Relaxed point defects in Au7Zn (Fm-3m)

Each is one defect in a periodic cell, named by the atoms that it adds and removes. Nearby atoms may have rearranged, and its site needn't be the most stable one. Unless it was free, the lattice is the bulk crystal's, which may come from another functional.

One Zn vacancy (Au42Zn5), relaxed in r2SCAN:
47
Lattice="8.1891 4.0946 -4.0946 4.0946 -8.1891 -4.0946 -8.1891 4.0946 -4.0946" pbc="T T T"
Au 2.047 0 -10.236
Zn 8.189 -4.091 -8.185
Au -2.047 -2.047 -8.189
Au 2.046 -2.05 -8.185
Au 6.142 -2.047 -8.189
Au -0.001 -0.001 -8.167
Zn 4.095 -0.004 -8.193
Au -2.049 2.047 -8.186
Au 2.049 2.046 -8.185
Zn 0 4.095 -8.189
Au 0.004 -6.14 -6.142
Au 8.185 -6.142 -6.14
Au -2.046 -4.091 -6.144
Au 2.047 -4.095 -6.142
Au 6.141 -4.099 -6.14
Au -4.09 -2.047 -6.143
Au 0 -2.034 -6.129
Au 4.09 -2.049 -6.142
Au 8.189 -2.045 -6.139
Au -2.034 -0.001 -6.127
Au 2.036 0 -6.13
Au 6.14 0.004 -6.144
Au -4.095 2.047 -6.142
Au 0.001 2.034 -6.129
Au 4.095 2.047 -6.142
Au -2.049 4.091 -6.142
Au 2.049 4.091 -6.14
Au 0 6.139 -6.145
Au 2.048 -6.14 -4.099
Au 0.001 -4.073 -4.096
Zn 4.095 -4.095 -4.095
Au -2.036 -2.036 -4.095
Au 2.034 -2.033 -4.095
Au -4.074 0 -4.094
Au 4.074 0 -4.095
Au -6.14 2.048 -4.098
Au -2.034 2.033 -4.094
Au 2.036 2.036 -4.094
Au 6.14 2.049 -4.098
Zn -4.095 4.095 -4.094
Au -0.001 4.073 -4.094
Au -0.001 -2.034 -2.06
Au -2.036 0 -2.059
Au 2.034 0.001 -2.062
Au 0 2.034 -2.06
Au 2.049 -4.091 -2.048
Au 0.001 0.001 -0.022
